Relaxed structures from a DFT study of these cases:
- MoO2Br2 adsorbed on Cu2O(100) with 5.6 bridging OH per nm² (a model of copper's native oxide)
- the reaction MoO2Br2 → MoO2Br* + Br* (with one of the surface's OH pulled off it and onto the Mo) on Cu2O(100) with 5.6 bridging OH per nm² (a model of copper's native oxide)
- the reaction O-H* + MoO2Br2 → O-MoO2Br* + HBr on Cu2O(100) with 5.6 bridging OH per nm² (a model of copper's native oxide)
- the reaction O-H* + MoO2Br2 → O-MoOBr2(OH)* on Cu2O(100) with 5.6 bridging OH per nm² (a model of copper's native oxide)

They can include metastable forms and reference structures, such as a clean host or a free molecule. Learned potentials proposed many of the starting structures, and made any amorphous part.

A slab (Br2Cu64H16MoO42), relaxed in r2SCAN+rVV10 with the first 56 atoms held:
125
Lattice="11.9648 0 0 0 11.9648 0 0 0 27.5" pbc="T T F"
H 2.984 0.804 6.008
H 8.967 0.816 6.012
H 5.975 3.802 6.002
H 11.955 3.81 6.005
H 2.991 6.791 6.003
H 8.97 6.787 6
H -0.001 9.783 6.015
H 5.982 9.79 6.003
O 5.976 2.989 6.521
O 11.957 2.994 6.521
O 2.989 5.976 6.522
O 8.971 5.975 6.521
O 5.98 8.975 6.521
O 11.962 8.967 6.53
O 2.984 11.954 6.526
O 8.966 11.963 6.525
Cu 1.565 0.014 7.71
Cu 4.402 0.014 7.711
Cu 7.549 0.019 7.712
Cu 10.384 0.017 7.71
Cu 1.411 3.013 7.706
Cu 4.558 3.011 7.706
Cu 7.394 3.013 7.707
Cu 10.54 3.014 7.707
Cu 1.57 6.001 7.706
Cu 4.406 5.999 7.708
Cu 7.552 5.999 7.706
Cu 10.388 6.001 7.708
Cu 1.416 8.988 7.714
Cu 4.563 8.997 7.706
Cu 7.397 8.995 7.708
Cu 10.542 8.988 7.713
O 5.975 0.001 8.656
O 2.984 2.988 8.651
O 8.967 2.99 8.653
O 5.98 5.982 8.652
O 11.962 5.983 8.652
O 2.992 8.972 8.655
O 8.968 8.971 8.656
O 11.957 11.963 8.655
Cu 2.983 1.487 9.714
Cu 5.978 1.505 9.71
Cu 8.969 1.488 9.714
Cu 11.958 1.503 9.708
Cu 2.985 4.491 9.708
Cu 5.98 4.481 9.716
Cu 8.97 4.493 9.71
Cu 11.96 4.482 9.714
Cu 2.989 7.469 9.715
Cu 5.978 7.486 9.708
Cu 8.969 7.469 9.718
Cu 11.961 7.485 9.71
Cu 2.986 10.476 9.71
Cu 5.977 10.464 9.718
Cu 8.969 10.476 9.71
Cu 11.958 10.46 9.715
O 5.995 2.99 10.788
O 11.941 2.99 10.787
O 2.979 5.978 10.789
O 8.952 5.978 10.794
O 0.021 8.97 10.791
O 6.02 8.971 10.79
O 2.976 11.96 10.791
O 8.951 11.961 10.792
Cu 1.478 2.985 11.848
Cu 1.538 8.968 11.836
Cu 7.459 0.021 11.867
Cu 4.504 2.986 11.856
Cu 7.467 2.986 11.889
Cu 10.458 2.986 11.874
Cu 1.487 5.993 11.865
Cu 4.457 5.974 11.88
Cu 7.46 5.95 11.869
Cu 10.449 5.984 11.86
Cu 4.568 8.968 11.911
Cu 7.497 8.967 11.884
Cu 10.504 8.967 11.875
Cu 1.484 11.942 11.866
Cu 4.455 11.96 11.881
Cu 10.447 11.952 11.86
O 5.961 0.013 12.932
O 2.993 2.984 12.891
O 8.966 2.985 12.95
O 5.961 5.957 12.933
O 11.946 5.99 12.923
O 3.035 8.967 12.903
O 9.005 8.967 12.939
O 11.943 11.945 12.923
Cu 6.153 7.565 13.813
Cu 6.155 10.371 13.813
Cu 2.885 1.431 13.857
Cu 8.993 1.413 13.894
Cu 5.949 1.571 13.906
Cu 11.936 1.561 13.864
Cu 5.949 4.399 13.907
Cu 11.938 4.41 13.864
Cu 2.886 4.538 13.857
Cu 8.994 4.556 13.895
Cu 2.91 7.401 13.887
Cu 9.023 7.393 13.882
Cu 0.069 7.552 13.884
Cu 0.067 10.382 13.884
Cu 2.91 10.534 13.887
Cu 9.022 10.541 13.882
O 2.699 0.021 15.02
O 11.863 2.985 15.04
O 2.701 5.948 15.02
O 5.847 2.985 15.086
O 8.969 5.982 15.068
O 0.11 8.967 15.068
O 6.31 8.968 15.096
O 8.967 11.952 15.068
H 7.227 8.966 15.414
H 0.676 2.985 15.612
H 9.759 5.975 15.622
H 0.946 8.968 15.554
O 3.435 8.966 15.624
H 9.756 11.959 15.622
H 3.408 0.027 15.68
H 6.596 2.984 15.693
H 3.41 5.942 15.68
Mo 4.738 8.967 16.753
Br 5.567 6.615 16.858
Br 5.563 11.321 16.857
O 4.042 8.967 18.277

A slab (Br2Cu64H16MoO42), relaxed in r2SCAN+rVV10 with the first 56 atoms held:
125
Lattice="11.9648 0 0 0 11.9648 0 0 0 27.5" pbc="T T F"
H 2.984 0.804 6.008
H 8.967 0.816 6.012
H 5.975 3.802 6.002
H 11.955 3.81 6.005
H 2.991 6.791 6.003
H 8.97 6.787 6
H -0.001 9.783 6.015
H 5.982 9.79 6.003
O 5.976 2.989 6.521
O 11.957 2.994 6.521
O 2.989 5.976 6.522
O 8.971 5.975 6.521
O 5.98 8.975 6.521
O 11.962 8.967 6.53
O 2.984 11.954 6.526
O 8.966 11.963 6.525
Cu 1.565 0.014 7.71
Cu 4.402 0.014 7.711
Cu 7.549 0.019 7.712
Cu 10.384 0.017 7.71
Cu 1.411 3.013 7.706
Cu 4.558 3.011 7.706
Cu 7.394 3.013 7.707
Cu 10.54 3.014 7.707
Cu 1.57 6.001 7.706
Cu 4.406 5.999 7.708
Cu 7.552 5.999 7.706
Cu 10.388 6.001 7.708
Cu 1.416 8.988 7.714
Cu 4.563 8.997 7.706
Cu 7.397 8.995 7.708
Cu 10.542 8.988 7.713
O 5.975 0.001 8.656
O 2.984 2.988 8.651
O 8.967 2.99 8.653
O 5.98 5.982 8.652
O 11.962 5.983 8.652
O 2.992 8.972 8.655
O 8.968 8.971 8.656
O 11.957 11.963 8.655
Cu 2.983 1.487 9.714
Cu 5.978 1.505 9.71
Cu 8.969 1.488 9.714
Cu 11.958 1.503 9.708
Cu 2.985 4.491 9.708
Cu 5.98 4.481 9.716
Cu 8.97 4.493 9.71
Cu 11.96 4.482 9.714
Cu 2.989 7.469 9.715
Cu 5.978 7.486 9.708
Cu 8.969 7.469 9.718
Cu 11.961 7.485 9.71
Cu 2.986 10.476 9.71
Cu 5.977 10.464 9.718
Cu 8.969 10.476 9.71
Cu 11.958 10.46 9.715
O 5.971 2.992 10.791
O 11.943 2.99 10.79
O 3.01 5.977 10.788
O 9.012 5.978 10.792
O 5.97 8.969 10.79
O 11.943 8.969 10.794
O 2.965 11.962 10.79
O 8.986 11.962 10.787
Cu 4.527 5.976 11.833
Cu 4.468 11.959 11.849
Cu 1.474 2.993 11.858
Cu 4.476 3.002 11.864
Cu 7.451 2.983 11.881
Cu 10.453 2.959 11.867
Cu 1.53 5.976 11.874
Cu 7.556 5.976 11.909
Cu 10.489 5.976 11.885
Cu 1.474 8.96 11.861
Cu 4.476 8.952 11.864
Cu 7.449 8.97 11.88
Cu 10.452 8.994 11.869
Cu 1.481 11.959 11.876
Cu 7.495 11.959 11.855
Cu 10.457 11.959 11.889
O 2.971 2.997 12.921
O 8.955 2.963 12.933
O 0.032 5.977 12.94
O 6.023 5.977 12.901
O 2.972 8.956 12.923
O 8.953 8.988 12.933
O 5.984 11.958 12.89
O 11.954 11.959 12.952
Cu 9.137 4.57 13.814
Cu 9.136 7.382 13.816
Cu 2.965 1.418 13.864
Cu 8.937 1.406 13.908
Cu 5.882 1.546 13.857
Cu 0.019 1.566 13.896
Cu 0.048 4.403 13.883
Cu 5.907 4.41 13.886
Cu 3.062 4.56 13.881
Cu 3.062 7.392 13.882
Cu 5.908 7.543 13.886
Cu 0.047 7.551 13.884
Cu 0.018 10.387 13.896
Cu 5.883 10.406 13.858
Cu 2.965 10.535 13.866
Cu 8.936 10.545 13.908
O 5.703 2.957 15.019
O 5.703 8.995 15.02
O 2.892 11.959 15.042
O 11.959 2.993 15.068
O 3.107 5.976 15.064
O 9.291 5.975 15.094
O 11.957 8.961 15.069
O 8.831 11.958 15.089
H 10.208 5.973 15.41
H 3.945 5.976 15.547
H 0.784 2.985 15.623
O 6.426 5.975 15.625
H 0.782 8.968 15.624
H 3.671 11.96 15.613
H 6.414 2.952 15.677
H 6.414 9 15.678
H 9.581 11.957 15.697
Mo 7.724 5.976 16.76
Br 8.563 3.629 16.871
Br 8.564 8.323 16.87
O 7.018 5.977 18.28

A slab (Br2Cu64H16MoO42), relaxed in r2SCAN+rVV10 with the first 56 atoms held:
125
Lattice="11.9648 0 0 0 11.9648 0 0 0 27.5" pbc="T T F"
H 2.984 0.804 6.008
H 8.967 0.816 6.012
H 5.975 3.802 6.002
H 11.955 3.81 6.005
H 2.991 6.791 6.003
H 8.97 6.787 6
H -0.001 9.783 6.015
H 5.982 9.79 6.003
O 5.976 2.989 6.521
O 11.957 2.994 6.521
O 2.989 5.976 6.522
O 8.971 5.975 6.521
O 5.98 8.975 6.521
O 11.962 8.967 6.53
O 2.984 11.954 6.526
O 8.966 11.963 6.525
Cu 1.565 0.014 7.71
Cu 4.402 0.014 7.711
Cu 7.549 0.019 7.712
Cu 10.384 0.017 7.71
Cu 1.411 3.013 7.706
Cu 4.558 3.011 7.706
Cu 7.394 3.013 7.707
Cu 10.54 3.014 7.707
Cu 1.57 6.001 7.706
Cu 4.406 5.999 7.708
Cu 7.552 5.999 7.706
Cu 10.388 6.001 7.708
Cu 1.416 8.988 7.714
Cu 4.563 8.997 7.706
Cu 7.397 8.995 7.708
Cu 10.542 8.988 7.713
O 5.975 0.001 8.656
O 2.984 2.988 8.651
O 8.967 2.99 8.653
O 5.98 5.982 8.652
O 11.962 5.983 8.652
O 2.992 8.972 8.655
O 8.968 8.971 8.656
O 11.957 11.963 8.655
Cu 2.983 1.487 9.714
Cu 5.978 1.505 9.71
Cu 8.969 1.488 9.714
Cu 11.958 1.503 9.708
Cu 2.985 4.491 9.708
Cu 5.98 4.481 9.716
Cu 8.97 4.493 9.71
Cu 11.96 4.482 9.714
Cu 2.989 7.469 9.715
Cu 5.978 7.486 9.708
Cu 8.969 7.469 9.718
Cu 11.961 7.485 9.71
Cu 2.986 10.476 9.71
Cu 5.977 10.464 9.718
Cu 8.969 10.476 9.71
Cu 11.958 10.46 9.715
O 0.018 2.99 10.787
O 5.965 2.99 10.789
O 2.988 5.978 10.79
O 8.968 5.978 10.792
O 0.024 8.97 10.791
O 5.957 8.971 10.791
O 2.998 11.96 10.791
O 8.949 11.961 10.79
Cu 7.475 8.971 11.831
Cu 1.505 0.019 11.857
Cu 10.448 0.018 11.855
Cu 1.499 2.99 11.877
Cu 4.487 2.985 11.878
Cu 7.461 2.975 11.856
Cu 10.486 2.981 11.85
Cu 1.502 5.962 11.869
Cu 4.476 5.983 11.869
Cu 7.479 5.983 11.872
Cu 10.46 5.962 11.868
Cu 1.479 8.967 11.91
Cu 4.482 8.965 11.889
Cu 10.506 8.974 11.869
Cu 4.479 11.947 11.881
Cu 7.467 11.948 11.881
O 11.963 0.041 12.902
O 2.995 2.981 12.947
O 8.976 2.958 12.893
O 0.003 5.965 12.927
O 5.975 5.987 12.931
O 8.982 8.97 12.877
O 2.985 8.958 12.961
O 5.971 11.945 12.952
Cu 11.867 7.57 13.823
Cu 11.882 10.408 13.805
Cu 2.969 1.408 13.892
Cu 9.015 1.419 13.884
Cu 5.989 1.56 13.886
Cu 11.95 1.588 13.893
Cu 5.993 4.413 13.875
Cu 11.95 4.409 13.901
Cu 8.998 4.513 13.858
Cu 2.991 4.551 13.895
Cu 2.988 7.393 13.91
Cu 9.018 7.397 13.861
Cu 6.097 7.547 13.888
Cu 6.105 10.382 13.902
Cu 2.956 10.527 13.903
Cu 9.024 10.536 13.869
O 8.961 0.003 15.046
O 8.946 5.937 15.012
O 5.944 2.99 15.051
O 11.865 2.995 15.083
O 2.925 5.969 15.074
O 6.183 8.959 15.066
O 11.873 9.004 15.078
O 2.877 11.95 15.066
H 0.797 8.969 15.47
H 7.042 8.952 15.516
H 6.73 2.991 15.611
H 9.7 5.925 15.618
H 0.656 2.993 15.682
H 3.695 5.971 15.656
O 9.158 8.92 15.737
H 3.639 11.947 15.658
H 9.705 11.94 15.665
Mo 10.455 9.036 16.859
O 10.988 10.64 16.965
Br 11.781 6.935 17.199
Br 9.291 8.777 18.966

A slab (Br2Cu64H16MoO42), relaxed in r2SCAN+rVV10 with the first 56 atoms held:
125
Lattice="11.9648 0 0 0 11.9648 0 0 0 27.5" pbc="T T F"
H 2.984 0.804 6.008
H 8.967 0.816 6.012
H 5.975 3.802 6.002
H 11.955 3.81 6.005
H 2.991 6.791 6.003
H 8.97 6.787 6
H -0.001 9.783 6.015
H 5.982 9.79 6.003
O 5.976 2.989 6.521
O 11.957 2.994 6.521
O 2.989 5.976 6.522
O 8.971 5.975 6.521
O 5.98 8.975 6.521
O 11.962 8.967 6.53
O 2.984 11.954 6.526
O 8.966 11.963 6.525
Cu 1.565 0.014 7.71
Cu 4.402 0.014 7.711
Cu 7.549 0.019 7.712
Cu 10.384 0.017 7.71
Cu 1.411 3.013 7.706
Cu 4.558 3.011 7.706
Cu 7.394 3.013 7.707
Cu 10.54 3.014 7.707
Cu 1.57 6.001 7.706
Cu 4.406 5.999 7.708
Cu 7.552 5.999 7.706
Cu 10.388 6.001 7.708
Cu 1.416 8.988 7.714
Cu 4.563 8.997 7.706
Cu 7.397 8.995 7.708
Cu 10.542 8.988 7.713
O 5.975 0.001 8.656
O 2.984 2.988 8.651
O 8.967 2.99 8.653
O 5.98 5.982 8.652
O 11.962 5.983 8.652
O 2.992 8.972 8.655
O 8.968 8.971 8.656
O 11.957 11.963 8.655
Cu 2.983 1.487 9.714
Cu 5.978 1.505 9.71
Cu 8.969 1.488 9.714
Cu 11.958 1.503 9.708
Cu 2.985 4.491 9.708
Cu 5.98 4.481 9.716
Cu 8.97 4.493 9.71
Cu 11.96 4.482 9.714
Cu 2.989 7.469 9.715
Cu 5.978 7.486 9.708
Cu 8.969 7.469 9.718
Cu 11.961 7.485 9.71
Cu 2.986 10.476 9.71
Cu 5.977 10.464 9.718
Cu 8.969 10.476 9.71
Cu 11.958 10.46 9.715
O 5.995 2.99 10.789
O 11.937 2.99 10.787
O 2.956 5.979 10.79
O 8.949 5.978 10.796
O 0.041 8.97 10.789
O 6.024 8.972 10.79
O 2.978 11.96 10.789
O 8.952 11.962 10.791
Cu 1.474 2.982 11.849
Cu 1.553 8.96 11.842
Cu 7.46 0.024 11.865
Cu 4.502 2.981 11.855
Cu 7.468 2.984 11.89
Cu 10.457 2.991 11.879
Cu 7.44 5.946 11.851
Cu 1.468 5.99 11.875
Cu 4.435 5.975 11.878
Cu 10.435 5.982 11.876
Cu 4.58 8.963 11.924
Cu 7.513 8.972 11.87
Cu 10.524 8.96 11.871
Cu 1.485 11.939 11.861
Cu 4.456 11.959 11.878
Cu 10.449 11.95 11.854
O 5.96 0.011 12.928
O 2.991 2.972 12.889
O 5.941 5.962 12.923
O 11.93 5.985 12.938
O 3.047 8.958 12.916
O 9.023 8.963 12.927
O 11.946 11.939 12.916
O 8.966 2.985 12.956
Cu 6.194 7.593 13.765
Cu 6.183 10.367 13.798
Cu 2.871 1.42 13.858
Cu 8.996 1.41 13.895
Cu 11.93 1.55 13.863
Cu 5.935 1.57 13.899
Cu 5.943 4.396 13.894
Cu 11.918 4.407 13.879
Cu 2.881 4.525 13.858
Cu 8.906 4.553 13.906
Cu 2.913 7.397 13.911
Cu 8.962 7.389 13.873
Cu 0.059 7.545 13.898
Cu 0.067 10.381 13.883
Cu 2.896 10.526 13.889
Cu 9.041 10.538 13.871
O 2.673 0.009 15.021
O 11.831 2.97 15.035
O 2.705 5.931 15.026
O 5.829 2.983 15.078
O 8.915 5.987 15.065
O 0.09 8.97 15.067
O 6.391 8.975 15.093
O 8.969 11.943 15.062
H 7.319 8.994 15.378
H 0.62 2.976 15.637
H 8.102 6.018 15.589
O 3.496 8.896 15.622
H 0.912 8.967 15.577
H 9.753 11.955 15.624
H 3.376 0.012 15.687
H 6.576 2.967 15.689
H 3.414 5.915 15.686
Br 5.688 6.528 16.749
Mo 4.84 8.919 16.704
Br 5.531 11.315 16.831
O 4.22 8.832 18.258

A slab (Br2Cu64H16MoO42), relaxed in r2SCAN+rVV10 with the first 56 atoms held:
125
Lattice="11.9648 0 0 0 11.9648 0 0 0 27.5" pbc="T T F"
H 2.984 0.804 6.008
H 8.967 0.816 6.012
H 5.975 3.802 6.002
H 11.955 3.81 6.005
H 2.991 6.791 6.003
H 8.97 6.787 6
H -0.001 9.783 6.015
H 5.982 9.79 6.003
O 5.976 2.989 6.521
O 11.957 2.994 6.521
O 2.989 5.976 6.522
O 8.971 5.975 6.521
O 5.98 8.975 6.521
O 11.962 8.967 6.53
O 2.984 11.954 6.526
O 8.966 11.963 6.525
Cu 1.565 0.014 7.71
Cu 4.402 0.014 7.711
Cu 7.549 0.019 7.712
Cu 10.384 0.017 7.71
Cu 1.411 3.013 7.706
Cu 4.558 3.011 7.706
Cu 7.394 3.013 7.707
Cu 10.54 3.014 7.707
Cu 1.57 6.001 7.706
Cu 4.406 5.999 7.708
Cu 7.552 5.999 7.706
Cu 10.388 6.001 7.708
Cu 1.416 8.988 7.714
Cu 4.563 8.997 7.706
Cu 7.397 8.995 7.708
Cu 10.542 8.988 7.713
O 5.975 0.001 8.656
O 2.984 2.988 8.651
O 8.967 2.99 8.653
O 5.98 5.982 8.652
O 11.962 5.983 8.652
O 2.992 8.972 8.655
O 8.968 8.971 8.656
O 11.957 11.963 8.655
Cu 2.983 1.487 9.714
Cu 5.978 1.505 9.71
Cu 8.969 1.488 9.714
Cu 11.958 1.503 9.708
Cu 2.985 4.491 9.708
Cu 5.98 4.481 9.716
Cu 8.97 4.493 9.71
Cu 11.96 4.482 9.714
Cu 2.989 7.469 9.715
Cu 5.978 7.486 9.708
Cu 8.969 7.469 9.718
Cu 11.961 7.485 9.71
Cu 2.986 10.476 9.71
Cu 5.977 10.464 9.718
Cu 8.969 10.476 9.71
Cu 11.958 10.46 9.715
O 5.994 2.992 10.798
O 11.918 2.99 10.787
O 3.044 5.976 10.781
O 8.96 5.977 10.8
O 5.979 8.971 10.787
O 11.926 8.97 10.793
O 2.979 11.962 10.793
O 8.977 11.962 10.784
Cu 1.465 2.963 11.829
Cu 1.532 5.973 11.817
Cu 1.47 8.969 11.845
Cu 4.472 8.971 11.837
Cu 7.496 0.006 11.864
Cu 4.494 2.984 11.861
Cu 7.47 2.99 11.892
Cu 10.434 2.971 11.875
Cu 4.527 5.949 11.869
Cu 7.492 5.971 11.902
Cu 10.462 5.968 11.864
Cu 7.452 8.933 11.883
Cu 10.435 8.962 11.872
Cu 1.483 11.941 11.867
Cu 10.45 11.942 11.883
Cu 4.483 11.957 11.856
O 5.996 0.019 12.911
O 2.968 2.932 12.883
O 0.037 5.977 12.876
O 2.975 8.971 12.899
O 11.95 11.918 12.939
O 8.955 2.994 12.967
O 5.999 5.93 12.967
O 8.942 8.909 12.95
Cu 0.067 4.396 13.82
Cu 2.95 4.51 13.824
Cu 2.946 7.392 13.84
Cu 0.093 7.546 13.837
Cu 5.789 7.531 13.848
Cu 5.842 10.416 13.848
Cu 2.905 1.371 13.862
Cu 8.967 1.404 13.879
Cu 0.022 1.533 13.87
Cu 5.721 1.537 13.897
Cu 9.348 4.545 13.91
Cu 9.292 7.355 13.878
Cu 0.019 10.352 13.895
Cu 2.926 10.531 13.872
Cu 8.932 10.495 13.88
Cu 5.743 4.39 13.994
O 0.008 2.983 15.012
O 7.468 4.796 15.021
O 2.828 5.944 14.977
O 5.589 8.984 14.967
O 8.834 11.935 15.028
O 5.336 2.91 15.06
O 0.018 8.924 15.068
O 2.791 11.935 15.067
O 9.619 5.993 15.184
H 0.787 2.977 15.582
H 3.577 5.942 15.595
H 10.462 6.212 15.61
H 0.814 8.94 15.614
H 6.263 8.946 15.664
H 3.551 11.943 15.662
H 9.559 11.918 15.664
H 5.947 2.926 15.808
Mo 7.83 5.799 16.448
Br 8.359 8.244 16.805
Br 5.476 6.083 17.164
O 8.486 4.832 17.638

A slab (Br2Cu64H16MoO42), relaxed in r2SCAN+rVV10 with the first 56 atoms held:
125
Lattice="11.9648 0 0 0 11.9648 0 0 0 27.5" pbc="T T F"
H 2.984 0.804 6.008
H 8.967 0.816 6.012
H 5.975 3.802 6.002
H 11.955 3.81 6.005
H 2.991 6.791 6.003
H 8.97 6.787 6
H -0.001 9.783 6.015
H 5.982 9.79 6.003
O 5.976 2.989 6.521
O 11.957 2.994 6.521
O 2.989 5.976 6.522
O 8.971 5.975 6.521
O 5.98 8.975 6.521
O 11.962 8.967 6.53
O 2.984 11.954 6.526
O 8.966 11.963 6.525
Cu 1.565 0.014 7.71
Cu 4.402 0.014 7.711
Cu 7.549 0.019 7.712
Cu 10.384 0.017 7.71
Cu 1.411 3.013 7.706
Cu 4.558 3.011 7.706
Cu 7.394 3.013 7.707
Cu 10.54 3.014 7.707
Cu 1.57 6.001 7.706
Cu 4.406 5.999 7.708
Cu 7.552 5.999 7.706
Cu 10.388 6.001 7.708
Cu 1.416 8.988 7.714
Cu 4.563 8.997 7.706
Cu 7.397 8.995 7.708
Cu 10.542 8.988 7.713
O 5.975 0.001 8.656
O 2.984 2.988 8.651
O 8.967 2.99 8.653
O 5.98 5.982 8.652
O 11.962 5.983 8.652
O 2.992 8.972 8.655
O 8.968 8.971 8.656
O 11.957 11.963 8.655
Cu 2.983 1.487 9.714
Cu 5.978 1.505 9.71
Cu 8.969 1.488 9.714
Cu 11.958 1.503 9.708
Cu 2.985 4.491 9.708
Cu 5.98 4.481 9.716
Cu 8.97 4.493 9.71
Cu 11.96 4.482 9.714
Cu 2.989 7.469 9.715
Cu 5.978 7.486 9.708
Cu 8.969 7.469 9.718
Cu 11.961 7.485 9.71
Cu 2.986 10.476 9.71
Cu 5.977 10.464 9.718
Cu 8.969 10.476 9.71
Cu 11.958 10.46 9.715
O 5.994 2.993 10.798
O 11.927 2.99 10.787
O 3.037 5.975 10.78
O 8.963 5.977 10.801
O 5.983 8.971 10.787
O 11.913 8.97 10.792
O 2.989 11.963 10.793
O 8.974 11.961 10.784
Cu 1.473 2.962 11.831
Cu 1.527 5.974 11.817
Cu 1.459 8.971 11.838
Cu 4.468 8.974 11.828
Cu 7.497 0 11.871
Cu 4.495 2.986 11.863
Cu 7.474 2.986 11.885
Cu 10.441 2.969 11.871
Cu 4.524 5.954 11.862
Cu 7.487 5.978 11.893
Cu 10.46 5.965 11.871
Cu 7.449 8.924 11.894
Cu 10.426 8.957 11.878
Cu 1.489 11.94 11.862
Cu 10.448 11.938 11.88
Cu 4.491 11.953 11.861
O 6.001 0.012 12.923
O 2.973 2.928 12.888
O 0.037 5.977 12.882
O 2.967 8.977 12.886
O 11.953 11.915 12.93
O 8.96 2.981 12.956
O 5.995 5.951 12.959
O 8.938 8.897 12.963
Cu 0.068 4.393 13.82
Cu 2.968 4.506 13.827
Cu 2.94 7.399 13.832
Cu 0.102 7.548 13.842
Cu 5.748 7.547 13.842
Cu 2.903 1.366 13.867
Cu 8.978 1.396 13.875
Cu 0.03 1.526 13.866
Cu 5.708 1.532 13.901
Cu 9.347 4.526 13.916
Cu 9.321 7.362 13.91
Cu 0.026 10.353 13.893
Cu 5.81 10.414 13.861
Cu 2.917 10.53 13.87
Cu 8.938 10.484 13.889
Cu 5.745 4.414 13.997
O 5.306 2.92 15.037
O 0.021 2.976 15.007
O 7.476 4.776 14.983
O 2.837 5.948 14.966
O 5.509 8.986 14.973
O 8.842 11.931 15.027
O 0.032 8.929 15.07
O 2.777 11.929 15.071
O 9.649 5.974 15.183
H 0.798 2.971 15.58
H 3.58 5.955 15.592
H 10.495 6.158 15.617
H 0.827 8.948 15.617
H 6.169 8.933 15.683
H 3.533 11.932 15.672
H 9.558 11.916 15.673
H 5.89 2.942 15.807
Mo 7.855 5.779 16.436
Br 8.288 8.258 16.741
Br 5.474 6.002 17.139
O 8.525 4.847 17.647

A slab (Br2Cu64H16MoO42), relaxed in r2SCAN+rVV10 with the first 56 atoms held:
125
Lattice="11.9648 0 0 0 11.9648 0 0 0 27.5" pbc="T T F"
H 2.984 0.804 6.008
H 8.967 0.816 6.012
H 5.975 3.802 6.002
H 11.955 3.81 6.005
H 2.991 6.791 6.003
H 8.97 6.787 6
H -0.001 9.783 6.015
H 5.982 9.79 6.003
O 5.976 2.989 6.521
O 11.957 2.994 6.521
O 2.989 5.976 6.522
O 8.971 5.975 6.521
O 5.98 8.975 6.521
O 11.962 8.967 6.53
O 2.984 11.954 6.526
O 8.966 11.963 6.525
Cu 1.565 0.014 7.71
Cu 4.402 0.014 7.711
Cu 7.549 0.019 7.712
Cu 10.384 0.017 7.71
Cu 1.411 3.013 7.706
Cu 4.558 3.011 7.706
Cu 7.394 3.013 7.707
Cu 10.54 3.014 7.707
Cu 1.57 6.001 7.706
Cu 4.406 5.999 7.708
Cu 7.552 5.999 7.706
Cu 10.388 6.001 7.708
Cu 1.416 8.988 7.714
Cu 4.563 8.997 7.706
Cu 7.397 8.995 7.708
Cu 10.542 8.988 7.713
O 5.975 0.001 8.656
O 2.984 2.988 8.651
O 8.967 2.99 8.653
O 5.98 5.982 8.652
O 11.962 5.983 8.652
O 2.992 8.972 8.655
O 8.968 8.971 8.656
O 11.957 11.963 8.655
Cu 2.983 1.487 9.714
Cu 5.978 1.505 9.71
Cu 8.969 1.488 9.714
Cu 11.958 1.503 9.708
Cu 2.985 4.491 9.708
Cu 5.98 4.481 9.716
Cu 8.97 4.493 9.71
Cu 11.96 4.482 9.714
Cu 2.989 7.469 9.715
Cu 5.978 7.486 9.708
Cu 8.969 7.469 9.718
Cu 11.961 7.485 9.71
Cu 2.986 10.476 9.71
Cu 5.977 10.464 9.717
Cu 8.969 10.476 9.71
Cu 11.958 10.46 9.715
O 0.036 2.988 10.786
O 5.991 2.99 10.79
O 3.001 5.977 10.79
O 8.925 5.978 10.788
O 0.028 8.971 10.793
O 5.942 8.971 10.786
O 2.969 11.962 10.793
O 8.979 11.962 10.79
Cu 7.508 2.98 11.836
Cu 1.488 5.995 11.833
Cu 10.437 5.981 11.831
Cu 7.449 8.964 11.836
Cu 4.465 0.014 11.861
Cu 7.48 0.008 11.858
Cu 1.514 2.986 11.881
Cu 4.518 3.003 11.887
Cu 10.526 2.973 11.879
Cu 4.467 5.962 11.898
Cu 7.448 5.964 11.889
Cu 1.473 8.972 11.93
Cu 4.466 8.96 11.881
Cu 10.51 8.97 11.876
Cu 1.486 11.937 11.878
Cu 10.468 11.944 11.873
O 5.972 0.025 12.91
O 3.017 3.014 12.946
O 9.008 2.971 12.897
O 11.943 6.021 12.878
O 8.966 8.963 12.869
O 11.96 11.889 12.947
O 5.955 5.95 12.97
O 2.989 8.964 12.971
Cu 0.005 1.558 13.793
Cu 0.02 4.4 13.753
Cu 9.068 4.56 13.846
Cu 9.055 7.416 13.847
Cu 11.937 7.686 13.764
Cu 11.938 10.227 13.824
Cu 2.999 1.446 13.89
Cu 9.023 1.402 13.88
Cu 6.148 1.568 13.889
Cu 6.162 4.393 13.917
Cu 2.845 4.568 13.904
Cu 2.849 7.397 13.916
Cu 5.983 7.537 13.884
Cu 5.988 10.416 13.852
Cu 2.992 10.547 13.9
Cu 8.974 10.507 13.855
O 2.911 0.022 15.048
O 0.122 2.997 15.035
O 9.117 6.001 15.015
O 5.931 8.988 15.016
O 8.92 11.914 15.028
O 6.279 2.969 15.074
O 2.747 5.974 15.086
H 1.044 2.98 15.341
H 7.144 2.96 15.51
H 9.958 5.983 15.494
H 1.904 5.99 15.559
H 6.695 8.991 15.605
H 9.67 11.902 15.64
H 3.658 0.02 15.659
Br 11.9 8.914 15.717
O 9.32 2.96 15.814
O 11.477 4.864 16.695
Mo 10.681 3.101 16.846
Br 11.671 0.85 17.142
H 11.353 5.394 17.492
O 10.086 3.29 18.407
